Relaxed structures from a DFT study of the reaction S-H* + MoO2Cl2 → S-MoO2Cl* + HCl (first ligand exchange) on zinc-blende ZnS(110), with one H2S for each top Zn, a third of them split into SH and H

They can include metastable forms and reference structures, such as a clean host or a free molecule. Learned potentials proposed many of the starting structures, and made any amorphous part.

A slab (Cl2H12MoO2S36Zn30), relaxed in r2SCAN+rVV10 with the first 24 atoms held:
83
Lattice="11.3905 0 0 0 10.7391 0 0 0 27.5" pbc="T T F"
S 1.895 3.932 6.009
S 5.694 3.935 6.002
S 9.492 3.94 6
S 1.895 9.301 6.009
S 5.688 9.309 6
S 9.487 9.304 6.002
Zn 0.001 4.998 6.58
Zn 3.793 4.993 6.576
Zn 7.592 4.996 6.572
Zn 3.789 10.368 6.58
Zn 7.589 10.366 6.572
Zn 11.387 10.363 6.576
Zn 5.689 2.686 7.943
Zn 9.492 2.686 7.937
Zn 5.689 8.055 7.937
Zn 9.491 8.056 7.943
Zn 1.89 2.691 7.958
Zn 1.901 8.06 7.958
S 3.791 1.343 8.073
S 7.591 1.341 8.067
S 11.386 1.336 8.069
S -0.001 6.712 8.073
S 3.794 6.706 8.069
S 7.59 6.71 8.067
S 1.894 4.005 9.916
S 5.705 4.011 9.906
S 9.489 3.991 9.921
S 1.887 9.384 9.912
S 5.69 9.363 9.919
S 9.485 9.368 9.918
Zn 3.791 5.348 9.976
Zn 7.614 5.364 9.971
Zn 11.379 5.355 9.987
Zn 3.805 10.722 9.984
Zn 7.588 10.722 9.98
Zn 11.364 10.729 9.976
Zn 5.691 2.61 11.745
Zn 1.886 7.982 11.747
S 11.381 1.349 11.839
S 7.605 6.74 11.829
S 3.786 1.325 11.867
S 7.59 1.3 11.888
Zn 1.893 2.719 11.859
Zn 9.466 2.706 11.871
S 3.8 6.705 11.854
S 11.371 6.686 11.887
Zn 5.691 8.103 11.883
Zn 9.514 8.113 11.881
S 5.656 4.162 13.565
Zn 7.743 5.347 13.644
S 1.957 9.515 13.578
Zn 11.291 0.002 13.703
Zn 11.344 5.184 13.684
Zn 3.587 5.372 13.746
Zn 7.617 10.56 13.708
Zn 4.026 0.085 13.836
S 1.848 3.918 13.801
S 9.451 3.884 13.846
S 5.72 9.278 13.853
S 9.54 9.306 13.853
H 1.999 8.692 14.646
H 5.581 3.384 14.665
H 0.697 2.465 15.018
H 10.638 7.642 15.145
H 6.814 7.665 15.114
H 8.137 2.309 15.208
H 4.538 7.477 15.463
S 7.692 6.739 15.614
S 0.176 1.37 15.673
S 3.925 1.396 15.694
H 6.328 1.533 15.695
S 11.148 6.523 15.742
S 3.493 6.648 15.69
S 7.648 1.162 15.754
H 1.028 6.981 15.786
H 1.449 0.983 15.974
H 6.741 5.963 16.207
H 4.341 0.436 16.541
O 5.553 4.614 16.723
Cl 2.01 4.519 17.403
Mo 4.255 5.103 17.721
O 4.672 6.548 18.469
Cl 4.401 3.589 19.418

A slab (Cl2H12MoO2S36Zn30), relaxed in r2SCAN+rVV10 with the first 24 atoms held:
83
Lattice="11.3905 0 0 0 10.7391 0 0 0 27.5" pbc="T T F"
S 1.895 3.932 6.009
S 5.694 3.935 6.002
S 9.492 3.94 6
S 1.895 9.301 6.009
S 5.688 9.309 6
S 9.487 9.304 6.002
Zn 0.001 4.998 6.58
Zn 3.793 4.993 6.576
Zn 7.592 4.996 6.572
Zn 3.789 10.368 6.58
Zn 7.589 10.366 6.572
Zn 11.387 10.363 6.576
Zn 5.689 2.686 7.943
Zn 9.492 2.686 7.937
Zn 5.689 8.055 7.937
Zn 9.491 8.056 7.943
Zn 1.89 2.691 7.958
Zn 1.901 8.06 7.958
S 3.791 1.343 8.073
S 7.591 1.341 8.067
S 11.386 1.336 8.069
S -0.001 6.712 8.073
S 3.794 6.706 8.069
S 7.59 6.71 8.067
S 1.891 4 9.922
S 5.708 4.006 9.909
S 9.488 3.99 9.923
S 1.884 9.389 9.906
S 5.693 9.369 9.915
S 9.487 9.366 9.924
Zn 3.792 5.337 9.963
Zn 7.614 5.364 9.972
Zn 11.378 5.354 9.988
Zn 3.804 10.723 9.983
Zn 7.592 10.725 9.983
Zn 11.363 10.734 9.979
Zn 5.694 2.604 11.75
Zn 1.885 7.985 11.739
S 11.379 1.352 11.848
S 3.805 6.715 11.818
S 7.603 6.736 11.834
S 3.786 1.326 11.866
S 7.593 1.296 11.897
Zn 1.896 2.719 11.872
Zn 9.463 2.707 11.875
S 11.372 6.684 11.891
Zn 5.695 8.109 11.877
Zn 9.512 8.11 11.889
S 5.652 4.16 13.573
Zn 7.74 5.34 13.647
S 1.95 9.518 13.56
Zn 11.338 5.183 13.687
Zn 3.6 5.403 13.708
Zn 7.616 10.556 13.724
Zn 11.282 10.722 13.696
Zn 4.016 0.093 13.841
S 1.861 3.94 13.809
S 5.714 9.28 13.846
S 9.45 3.881 13.853
S 9.534 9.289 13.87
H 1.998 8.691 14.626
H 5.57 3.388 14.678
H 0.703 2.425 15.056
H 6.783 7.655 15.114
H 8.065 2.301 15.237
H 10.653 7.602 15.229
H 3.36 2.38 15.258
H 4.448 7.646 15.42
S 3.453 6.746 15.587
S 7.639 6.716 15.633
S 0.18 1.327 15.691
S 7.626 1.135 15.779
S 3.952 1.279 15.769
H 6.288 1.462 15.759
S 11.171 6.467 15.783
H 1.053 6.932 15.807
H 1.442 0.904 15.994
H 6.662 5.962 16.201
O 5.339 4.612 16.786
O 2.579 4.529 17.192
Mo 4.033 5.238 17.687
Cl 4.258 7.361 18.604
Cl 4.342 4.291 19.733

A slab (Cl2H12MoO2S36Zn30), relaxed in r2SCAN+rVV10 with the first 24 atoms held:
83
Lattice="11.3905 0 0 0 10.7391 0 0 0 27.5" pbc="T T F"
S 1.895 3.932 6.009
S 5.694 3.935 6.002
S 9.492 3.94 6
S 1.895 9.301 6.009
S 5.688 9.309 6
S 9.487 9.304 6.002
Zn 0.001 4.998 6.58
Zn 3.793 4.993 6.576
Zn 7.592 4.996 6.572
Zn 3.789 10.368 6.58
Zn 7.589 10.366 6.572
Zn 11.387 10.363 6.576
Zn 5.689 2.686 7.943
Zn 9.492 2.686 7.937
Zn 5.689 8.055 7.937
Zn 9.491 8.056 7.943
Zn 1.89 2.691 7.958
Zn 1.901 8.06 7.958
S 3.791 1.343 8.073
S 7.591 1.341 8.067
S 11.386 1.336 8.069
S -0.001 6.712 8.073
S 3.794 6.706 8.069
S 7.59 6.71 8.067
S 1.894 4 9.928
S 5.709 4.016 9.9
S 9.492 3.994 9.919
S 1.88 9.38 9.916
S 5.687 9.366 9.909
S 9.49 9.364 9.925
Zn 11.365 0.001 9.987
Zn 3.789 5.344 9.974
Zn 7.618 5.367 9.973
Zn 11.384 5.353 9.982
Zn 3.796 10.718 9.977
Zn 7.591 10.715 9.973
Zn 5.692 2.614 11.733
Zn 1.891 7.962 11.744
S 3.782 1.343 11.84
S 7.599 6.735 11.84
S 7.598 1.312 11.867
S 11.381 1.366 11.854
Zn 1.895 2.746 11.903
Zn 9.464 2.722 11.876
S 3.804 6.69 11.859
S 11.375 6.665 11.893
Zn 5.687 8.098 11.863
Zn 9.521 8.093 11.882
S 5.618 4.144 13.568
S 1.988 9.509 13.553
Zn 11.334 5.137 13.681
Zn 7.691 5.338 13.66
Zn 7.659 10.572 13.668
Zn 11.326 10.717 13.68
Zn 4.026 0.107 13.798
Zn 3.514 5.376 13.766
S 5.744 9.327 13.798
S 1.831 3.884 13.884
S 9.411 3.89 13.854
S 9.561 9.296 13.853
H 5.53 3.312 14.63
H 2.01 8.756 14.672
H 4.447 7.714 15.008
H 6.951 7.813 15.015
H 10.689 7.628 15.125
H 8.178 2.294 15.183
S 3.913 1.47 15.622
S 7.513 6.731 15.647
H 1.102 6.94 15.635
S 7.684 1.148 15.737
H 1.623 1.373 15.667
H 6.368 1.516 15.669
S 11.213 6.509 15.71
S 3.807 6.707 15.652
S 0.256 1.182 15.754
H 6.277 6.295 16.013
H 0.413 0.052 16.475
H 4.238 0.505 16.503
O 1.863 8.982 16.964
Cl 5.09 8.959 17.657
Mo 2.957 8.164 17.966
Cl 2.237 6.049 18.42
O 2.714 8.826 19.487

A slab (Cl2H12MoO2S36Zn30), relaxed in r2SCAN+rVV10 with the first 24 atoms held:
83
Lattice="11.3905 0 0 0 10.7391 0 0 0 27.5" pbc="T T F"
S 1.895 3.932 6.009
S 5.694 3.935 6.002
S 9.492 3.94 6
S 1.895 9.301 6.009
S 5.688 9.309 6
S 9.487 9.304 6.002
Zn 0.001 4.998 6.58
Zn 3.793 4.993 6.576
Zn 7.592 4.996 6.572
Zn 3.789 10.368 6.58
Zn 7.589 10.366 6.572
Zn 11.387 10.363 6.576
Zn 5.69 2.686 7.943
Zn 9.492 2.686 7.937
Zn 5.688 8.055 7.937
Zn 9.491 8.056 7.943
Zn 1.89 2.691 7.958
Zn 1.901 8.06 7.958
S 3.791 1.343 8.074
S 7.591 1.341 8.067
S 11.386 1.336 8.069
S -0.001 6.712 8.073
S 3.794 6.706 8.069
S 7.59 6.71 8.067
S 1.893 4.003 9.92
S 5.707 4.01 9.912
S 9.489 3.991 9.919
S 1.885 9.383 9.908
S 5.689 9.364 9.916
S 9.488 9.366 9.924
Zn 3.791 5.343 9.971
Zn 7.615 5.363 9.968
Zn 11.38 5.355 9.989
Zn 3.803 10.721 9.981
Zn 7.588 10.72 9.979
Zn 11.364 10.732 9.977
Zn 1.883 7.965 11.731
S 11.384 1.358 11.839
Zn 5.691 2.621 11.763
S 3.801 6.698 11.847
S 7.604 6.747 11.821
S 3.788 1.334 11.854
S 7.589 1.305 11.884
Zn 1.898 2.737 11.88
Zn 9.466 2.708 11.871
S 11.373 6.664 11.906
Zn 5.685 8.101 11.878
Zn 9.525 8.105 11.888
S 1.958 9.506 13.55
S 5.637 4.18 13.593
Zn 7.735 5.345 13.623
Zn 11.354 5.13 13.702
Zn 3.535 5.377 13.745
Zn 7.624 10.562 13.693
Zn 11.303 10.735 13.681
Zn 4.011 0.075 13.803
S 9.429 3.879 13.845
S 5.724 9.289 13.842
S 1.852 3.874 13.851
S 9.547 9.308 13.862
H 2.011 8.677 14.615
H 5.583 3.409 14.699
H 6.819 7.679 15.122
H 8.14 2.314 15.193
H 10.685 7.61 15.161
H 4.411 7.676 15.295
S 3.471 6.757 15.617
S 7.721 6.757 15.583
S 7.659 1.165 15.747
S 0.245 1.325 15.681
H 1.641 1.359 15.686
S 3.858 1.398 15.654
H 6.343 1.534 15.72
H 1.083 6.922 15.745
S 11.188 6.491 15.758
H 6.8 6.006 16.229
H 0.194 0.275 16.524
H 4.145 0.418 16.532
O 5.546 4.584 17.024
Cl 2.284 4.504 17.424
Mo 4.345 5.444 17.854
Cl 5.18 7.565 18.224
O 4.43 4.94 19.456

A slab (H12S36Zn30), relaxed in r2SCAN+rVV10 with the first 24 atoms held:
78
Lattice="11.3905 0 0 0 10.7391 0 0 0 27.5" pbc="T T F"
S 1.895 3.932 6.009
S 5.694 3.935 6.002
S 9.492 3.94 6
S 1.895 9.301 6.009
S 5.688 9.309 6
S 9.487 9.304 6.002
Zn 0.001 4.998 6.58
Zn 3.793 4.993 6.576
Zn 7.592 4.996 6.572
Zn 3.789 10.368 6.58
Zn 7.589 10.366 6.572
Zn 11.387 10.363 6.576
Zn 5.69 2.686 7.943
Zn 9.492 2.686 7.937
Zn 5.688 8.055 7.937
Zn 9.491 8.056 7.943
Zn 1.89 2.691 7.958
Zn 1.901 8.06 7.958
S 3.791 1.343 8.074
S 7.591 1.341 8.067
S 11.386 1.336 8.069
S -0.001 6.712 8.073
S 3.794 6.706 8.069
S 7.59 6.71 8.067
S 1.893 3.994 9.927
S 5.706 4.008 9.902
S 9.491 3.988 9.931
S 1.881 9.391 9.907
S 5.694 9.371 9.91
S 9.485 9.367 9.925
Zn 11.358 0.002 9.986
Zn 3.79 5.342 9.976
Zn 11.382 5.347 9.973
Zn 7.615 5.361 9.973
Zn 3.8 10.719 9.978
Zn 7.595 10.727 9.981
Zn 5.689 2.6 11.735
Zn 1.906 7.985 11.738
S 3.805 6.695 11.849
S 7.593 6.726 11.84
S 3.781 1.321 11.86
S 7.608 1.318 11.884
S 11.376 1.347 11.871
Zn 1.897 2.718 11.882
Zn 9.474 2.734 11.905
S 11.376 6.701 11.851
Zn 5.686 8.096 11.862
Zn 9.498 8.103 11.888
S 5.614 4.128 13.559
Zn 11.345 5.215 13.629
S 1.971 9.486 13.584
Zn 7.666 5.34 13.671
Zn 7.658 10.551 13.671
Zn 11.285 10.66 13.684
Zn 4.016 0.081 13.827
S 1.844 3.949 13.819
Zn 3.559 5.475 13.823
S 5.739 9.31 13.805
S 9.446 3.949 13.881
S 9.532 9.247 13.882
H 5.555 3.295 14.621
H 2.02 8.628 14.629
H 0.701 2.395 15.007
H 6.824 7.802 14.994
H 8.102 2.306 15.195
H 3.351 2.376 15.198
H 4.257 7.728 15.227
S 0.045 6.767 15.609
S 7.668 1.14 15.743
S 0.183 1.307 15.67
S 3.967 1.305 15.742
H 6.332 1.46 15.706
S 3.626 6.655 15.749
S 7.328 6.697 15.654
H 6.054 6.285 15.947
H 10.134 6.646 15.942
H 1.445 0.887 15.97
H 0.441 5.816 16.476

A slab (H12S36Zn30), relaxed in r2SCAN+rVV10 with the first 24 atoms held:
78
Lattice="11.3905 0 0 0 10.7391 0 0 0 27.5" pbc="T T F"
S 1.895 3.932 6.009
S 5.694 3.935 6.002
S 9.492 3.94 6
S 1.895 9.301 6.009
S 5.688 9.309 6
S 9.487 9.304 6.002
Zn 0.001 4.998 6.58
Zn 3.793 4.993 6.576
Zn 7.592 4.996 6.572
Zn 3.789 10.368 6.58
Zn 7.589 10.366 6.572
Zn 11.387 10.363 6.576
Zn 5.689 2.686 7.943
Zn 9.492 2.686 7.937
Zn 5.689 8.055 7.937
Zn 9.491 8.056 7.943
Zn 1.89 2.691 7.958
Zn 1.901 8.06 7.958
S 3.791 1.343 8.073
S 7.591 1.341 8.067
S 11.386 1.336 8.069
S -0.001 6.712 8.073
S 3.794 6.706 8.069
S 7.59 6.71 8.067
S 1.894 4.002 9.922
S 5.707 4.013 9.902
S 9.492 3.994 9.921
S 1.882 9.386 9.909
S 5.691 9.366 9.912
S 9.485 9.362 9.926
Zn 3.791 5.347 9.978
Zn 7.616 5.366 9.976
Zn 11.383 5.355 9.983
Zn 3.801 10.718 9.978
Zn 7.591 10.72 9.976
Zn 11.36 10.735 9.98
Zn 5.688 2.612 11.738
Zn 1.9 7.978 11.739
S 11.38 1.357 11.848
S 7.598 6.724 11.849
S 3.781 1.331 11.853
S 7.6 1.316 11.873
Zn 1.895 2.733 11.879
Zn 9.468 2.726 11.88
S 3.803 6.694 11.856
S 11.378 6.684 11.883
Zn 5.687 8.092 11.865
Zn 9.512 8.094 11.887
S 5.607 4.135 13.573
S 1.972 9.507 13.573
Zn 11.342 5.185 13.678
Zn 7.676 5.327 13.675
Zn 7.655 10.564 13.669
Zn 11.298 10.714 13.686
Zn 4.027 0.093 13.809
S 1.851 3.928 13.829
Zn 3.551 5.459 13.828
S 5.744 9.313 13.806
S 9.432 3.911 13.858
S 9.551 9.282 13.865
H 5.523 3.303 14.634
H 2.046 8.659 14.624
H 0.722 2.446 14.994
H 6.875 7.788 15.004
H 8.18 2.306 15.169
H 10.826 7.659 15.196
H 4.249 7.756 15.166
S 7.692 1.16 15.728
S 0.19 1.356 15.655
S 3.956 1.367 15.699
H 6.371 1.519 15.656
S 11.293 6.505 15.748
S 3.614 6.705 15.729
S 7.398 6.698 15.664
H 1.227 6.859 15.71
H 1.456 0.951 15.951
H 6.139 6.277 15.966
H 4.394 0.374 16.495

A slab (ClH11MoO2S36Zn30), relaxed in r2SCAN+rVV10 with the first 24 atoms held:
81
Lattice="11.3905 0 0 0 10.7391 0 0 0 27.5" pbc="T T F"
S 1.895 3.932 6.009
S 5.694 3.935 6.002
S 9.492 3.94 6
S 1.895 9.301 6.009
S 5.688 9.309 6
S 9.487 9.304 6.002
Zn 0.001 4.998 6.58
Zn 3.793 4.993 6.576
Zn 7.592 4.996 6.572
Zn 3.789 10.368 6.58
Zn 7.589 10.366 6.572
Zn 11.387 10.363 6.576
Zn 5.689 2.686 7.943
Zn 9.492 2.686 7.937
Zn 5.689 8.055 7.937
Zn 9.491 8.056 7.943
Zn 1.89 2.691 7.958
Zn 1.901 8.06 7.958
S 3.791 1.343 8.073
S 7.591 1.341 8.067
S 11.386 1.336 8.069
S -0.001 6.712 8.073
S 3.794 6.706 8.069
S 7.59 6.71 8.067
S 1.893 4.002 9.923
S 5.704 4.014 9.9
S 9.49 3.999 9.919
S 1.883 9.38 9.918
S 5.693 9.365 9.912
S 9.489 9.359 9.924
Zn 3.787 5.351 9.983
Zn 7.612 5.366 9.975
Zn 11.384 5.357 9.989
Zn 3.801 10.711 9.969
Zn 7.596 10.719 9.978
Zn 11.362 10.732 9.976
Zn 5.705 2.608 11.733
S 3.783 1.343 11.832
S 11.372 1.366 11.833
S 7.596 6.728 11.843
Zn 1.896 7.97 11.753
S 7.609 1.31 11.879
Zn 1.89 2.741 11.886
Zn 9.466 2.742 11.884
S 3.8 6.689 11.868
S 11.382 6.673 11.898
Zn 5.683 8.088 11.865
Zn 9.513 8.081 11.877
S 5.64 4.143 13.549
S 1.937 9.53 13.581
Zn 11.24 10.716 13.65
Zn 3.988 0.043 13.732
Zn 11.366 5.182 13.714
Zn 7.694 5.354 13.684
Zn 7.646 10.554 13.674
S 1.858 3.899 13.848
Zn 3.558 5.427 13.833
S 5.726 9.314 13.805
S 9.44 3.922 13.862
S 9.53 9.254 13.857
H 5.605 3.344 14.633
H 1.995 8.763 14.69
H 6.923 7.796 15.052
H 0.909 2.229 15.157
H 8.24 2.276 15.187
H 4.23 7.716 15.199
H 10.929 7.672 15.246
S 11.361 1.346 15.637
S 4.013 1.48 15.579
S 7.395 6.68 15.69
S 7.779 1.123 15.756
H 6.474 1.499 15.765
S 11.359 6.499 15.777
S 3.666 6.622 15.753
H 1.307 6.819 15.763
H 6.108 6.294 15.955
H 0.868 0.536 16.247
O 2.307 9.818 16.84
Mo 3.663 0.028 17.265
Cl 5.511 9.504 17.641
O 3.281 0.935 18.63

A slab (ClH11MoO2S36Zn30), relaxed in r2SCAN+rVV10 with the first 24 atoms held:
81
Lattice="11.3905 0 0 0 10.7391 0 0 0 27.5" pbc="T T F"
S 1.895 3.932 6.009
S 5.694 3.935 6.002
S 9.492 3.94 6
S 1.895 9.301 6.009
S 5.688 9.309 6
S 9.487 9.304 6.002
Zn 0.001 4.998 6.58
Zn 3.793 4.993 6.576
Zn 7.592 4.996 6.572
Zn 3.789 10.368 6.58
Zn 7.589 10.366 6.572
Zn 11.387 10.363 6.576
Zn 5.689 2.686 7.943
Zn 9.492 2.686 7.937
Zn 5.689 8.055 7.937
Zn 9.491 8.056 7.943
Zn 1.89 2.691 7.958
Zn 1.901 8.06 7.958
S 3.791 1.343 8.073
S 7.591 1.341 8.067
S 11.386 1.336 8.069
S -0.001 6.712 8.073
S 3.794 6.706 8.069
S 7.59 6.71 8.067
S 1.894 4 9.925
S 5.704 4.014 9.9
S 9.49 3.997 9.919
S 1.882 9.381 9.92
S 5.692 9.364 9.913
S 9.488 9.36 9.922
Zn 3.787 5.351 9.982
Zn 7.612 5.365 9.974
Zn 11.385 5.355 9.986
Zn 3.801 10.712 9.969
Zn 7.594 10.718 9.977
Zn 11.361 10.732 9.976
Zn 5.705 2.607 11.73
S 3.785 1.342 11.835
S 11.372 1.365 11.836
S 7.595 6.728 11.841
Zn 1.898 7.974 11.757
S 7.607 1.309 11.879
Zn 1.891 2.736 11.887
Zn 9.464 2.741 11.885
S 3.802 6.693 11.866
S 11.383 6.675 11.892
Zn 5.687 8.095 11.873
Zn 9.512 8.08 11.874
S 5.639 4.143 13.549
S 1.944 9.53 13.587
Zn 4 0.033 13.731
Zn 11.357 5.178 13.699
Zn 7.691 5.365 13.691
Zn 7.634 10.544 13.669
Zn 11.244 10.713 13.651
S 1.852 3.9 13.848
Zn 3.558 5.417 13.815
S 5.725 9.3 13.82
S 9.433 3.925 13.862
S 9.531 9.256 13.851
H 5.603 3.338 14.629
H 2.023 8.768 14.699
H 6.994 7.83 15.05
H 0.91 2.217 15.165
H 8.234 2.27 15.186
H 10.877 7.676 15.213
S 11.359 1.338 15.641
S 4.018 1.485 15.572
S 3.696 6.7 15.689
S 7.376 6.684 15.692
H 1.28 6.869 15.701
S 7.778 1.116 15.754
H 6.472 1.489 15.766
S 11.345 6.52 15.753
H 6.045 6.392 15.884
H 0.862 0.524 16.253
H 3.309 5.71 16.515
O 2.286 9.859 16.871
Mo 3.659 0.054 17.274
Cl 5.499 9.527 17.673
O 3.296 0.987 18.627

A slab (ClH11MoO2S36Zn30), relaxed in r2SCAN+rVV10 with the first 24 atoms held:
81
Lattice="11.3905 0 0 0 10.7391 0 0 0 27.5" pbc="T T F"
S 1.895 3.932 6.009
S 5.694 3.935 6.002
S 9.492 3.94 6
S 1.895 9.301 6.009
S 5.688 9.309 6
S 9.487 9.304 6.002
Zn 0.001 4.998 6.58
Zn 3.793 4.993 6.576
Zn 7.592 4.996 6.572
Zn 3.789 10.368 6.58
Zn 7.589 10.366 6.572
Zn 11.387 10.363 6.576
Zn 5.689 2.686 7.943
Zn 9.492 2.686 7.937
Zn 5.689 8.055 7.937
Zn 9.491 8.056 7.943
Zn 1.89 2.691 7.958
Zn 1.901 8.06 7.958
S 3.791 1.343 8.073
S 7.591 1.341 8.067
S 11.386 1.336 8.069
S -0.001 6.712 8.073
S 3.794 6.706 8.069
S 7.59 6.71 8.067
S 1.89 4.005 9.922
S 5.705 4.017 9.9
S 9.49 4.003 9.915
S 1.885 9.377 9.919
S 5.694 9.361 9.912
S 9.488 9.356 9.931
Zn 3.787 5.35 9.982
Zn 7.612 5.371 9.979
Zn 11.382 5.363 9.991
Zn 3.802 10.709 9.967
Zn 7.596 10.714 9.972
Zn 11.363 10.728 9.975
Zn 5.7 2.61 11.729
S 3.784 1.34 11.828
S 11.375 1.365 11.83
Zn 1.902 7.965 11.755
S 7.608 1.319 11.863
Zn 1.894 2.737 11.88
Zn 9.473 2.742 11.873
S 3.803 6.68 11.873
S 7.596 6.724 11.855
S 11.377 6.684 11.899
Zn 5.681 8.085 11.868
Zn 9.504 8.092 11.9
S 5.651 4.118 13.568
S 1.935 9.524 13.576
Zn 11.248 10.72 13.65
Zn 3.981 0.051 13.742
Zn 11.386 5.194 13.708
Zn 7.694 5.342 13.695
Zn 7.622 10.574 13.662
S 1.865 3.899 13.841
S 9.463 3.929 13.849
Zn 3.578 5.415 13.84
S 5.718 9.316 13.801
S 9.513 9.285 13.878
H 5.612 3.31 14.648
H 1.995 8.776 14.698
H 6.919 7.789 15.046
H 0.942 2.261 15.13
H 8.48 2.267 15.09
H 4.218 7.711 15.215
H 10.966 7.681 15.25
S 0.048 1.342 15.639
S 7.608 1.345 15.622
S 3.965 1.491 15.565
S 7.397 6.679 15.69
S 11.382 6.503 15.776
S 3.679 6.603 15.765
H 1.336 6.807 15.769
H 6.11 6.292 15.963
H 0.993 0.553 16.203
H 8.572 0.719 16.32
O 2.398 9.751 16.824
Mo 3.718 0.019 17.239
Cl 5.628 9.567 17.584
O 3.314 0.902 18.614

A slab (ClH11MoO2S36Zn30), relaxed in r2SCAN+rVV10 with the first 24 atoms held:
81
Lattice="11.3905 0 0 0 10.7391 0 0 0 27.5" pbc="T T F"
S 1.895 3.932 6.009
S 5.694 3.935 6.002
S 9.492 3.94 6
S 1.895 9.301 6.009
S 5.688 9.309 6
S 9.487 9.304 6.002
Zn 0.001 4.998 6.58
Zn 3.793 4.993 6.576
Zn 7.592 4.996 6.572
Zn 3.789 10.368 6.58
Zn 7.589 10.366 6.572
Zn 11.387 10.363 6.576
Zn 5.69 2.686 7.943
Zn 9.492 2.686 7.937
Zn 5.688 8.055 7.937
Zn 9.491 8.056 7.943
Zn 1.89 2.691 7.958
Zn 1.901 8.06 7.958
S 3.791 1.343 8.074
S 7.591 1.341 8.067
S 11.386 1.336 8.069
S -0.001 6.712 8.073
S 3.794 6.706 8.069
S 7.59 6.71 8.067
S 1.893 4 9.925
S 5.708 4.01 9.909
S 9.489 3.993 9.918
S 1.882 9.383 9.909
S 5.691 9.363 9.915
S 9.49 9.363 9.927
Zn 3.79 5.34 9.967
Zn 7.615 5.367 9.972
Zn 11.38 5.354 9.987
Zn 3.804 10.718 9.978
Zn 7.59 10.718 9.977
Zn 11.363 10.735 9.978
Zn 5.692 2.608 11.748
Zn 1.879 7.963 11.731
S 11.383 1.367 11.838
S 3.802 6.705 11.836
S 7.603 6.745 11.83
S 3.788 1.328 11.854
S 7.594 1.303 11.88
Zn 1.904 2.735 11.889
Zn 9.462 2.714 11.87
S 11.371 6.662 11.905
Zn 5.69 8.11 11.885
Zn 9.521 8.104 11.894
S 1.953 9.511 13.544
S 5.64 4.166 13.574
Zn 7.727 5.348 13.637
Zn 11.356 5.128 13.691
Zn 3.559 5.375 13.718
Zn 7.619 10.55 13.684
Zn 11.295 10.732 13.669
Zn 4.028 0.057 13.798
S 9.429 3.885 13.846
S 5.731 9.281 13.848
S 1.864 3.885 13.862
S 9.548 9.303 13.869
H 1.983 8.713 14.629
H 5.572 3.406 14.688
H 8.149 2.315 15.181
H 6.674 7.587 15.169
H 10.755 7.616 15.177
S 3.846 1.388 15.641
S 7.622 6.711 15.634
S 3.568 6.846 15.556
S 7.659 1.169 15.737
S 0.237 1.314 15.679
H 1.634 1.355 15.677
H 6.346 1.546 15.705
S 11.204 6.47 15.765
H 1.122 6.836 15.766
H 6.736 5.891 16.25
H 0.201 0.254 16.51
H 4.136 0.405 16.514
O 5.31 4.493 16.865
Mo 3.947 5.44 17.272
Cl 2.11 4.188 17.723
O 4.334 6.392 18.605

A slab (ClH11MoO2S36Zn30), relaxed in r2SCAN+rVV10 with the first 24 atoms held:
81
Lattice="11.3905 0 0 0 10.7391 0 0 0 27.5" pbc="T T F"
S 1.895 3.932 6.009
S 5.694 3.935 6.002
S 9.492 3.94 6
S 1.895 9.301 6.009
S 5.688 9.309 6
S 9.487 9.304 6.002
Zn 0.001 4.998 6.58
Zn 3.793 4.993 6.576
Zn 7.592 4.996 6.572
Zn 3.789 10.368 6.58
Zn 7.589 10.366 6.572
Zn 11.387 10.363 6.576
Zn 5.69 2.686 7.943
Zn 9.492 2.686 7.937
Zn 5.688 8.055 7.937
Zn 9.491 8.056 7.943
Zn 1.89 2.691 7.958
Zn 1.901 8.06 7.958
S 3.791 1.343 8.074
S 7.591 1.341 8.067
S 11.386 1.336 8.069
S -0.001 6.712 8.073
S 3.794 6.706 8.069
S 7.59 6.71 8.067
S 1.891 3.994 9.923
S 5.704 4.002 9.914
S 9.488 3.986 9.928
S 1.883 9.393 9.904
S 5.697 9.371 9.912
S 9.485 9.368 9.925
Zn 11.358 0 9.984
Zn 3.79 5.335 9.962
Zn 11.378 5.348 9.977
Zn 7.613 5.359 9.969
Zn 3.806 10.72 9.982
Zn 7.596 10.731 9.987
Zn 5.689 2.589 11.749
Zn 1.883 7.993 11.737
S 3.803 6.719 11.816
S 7.6 6.733 11.827
S 3.787 1.307 11.877
S 7.604 1.309 11.899
S 11.372 1.349 11.862
Zn 1.901 2.698 11.864
Zn 9.47 2.723 11.897
S 11.369 6.696 11.861
Zn 5.699 8.114 11.876
Zn 9.501 8.121 11.9
S 5.651 4.147 13.58
Zn 11.36 5.202 13.636
Zn 7.731 5.356 13.647
S 1.937 9.502 13.568
Zn 3.598 5.392 13.686
Zn 7.629 10.543 13.705
Zn 11.264 10.692 13.699
S 1.865 3.933 13.795
S 5.731 9.275 13.838
Zn 4.012 0.051 13.851
S 9.467 3.926 13.875
S 9.524 9.259 13.893
H 1.928 8.675 14.633
H 5.571 3.378 14.688
H 0.682 2.41 15.058
H 6.658 7.67 15.092
H 8.014 2.316 15.235
H 3.358 2.343 15.264
S 3.61 6.847 15.533
S 7.504 6.717 15.636
S 0.181 1.307 15.695
S 0.101 6.627 15.682
S 7.608 1.137 15.768
S 3.933 1.236 15.779
H 6.26 1.433 15.756
H 1.452 0.897 15.982
H 10.228 6.417 16.097
H 6.512 5.957 16.154
H 0.616 5.618 16.424
O 5.101 4.393 16.893
O 2.343 4.398 17.188
Mo 3.738 5.369 17.206
Cl 3.948 6.452 19.179
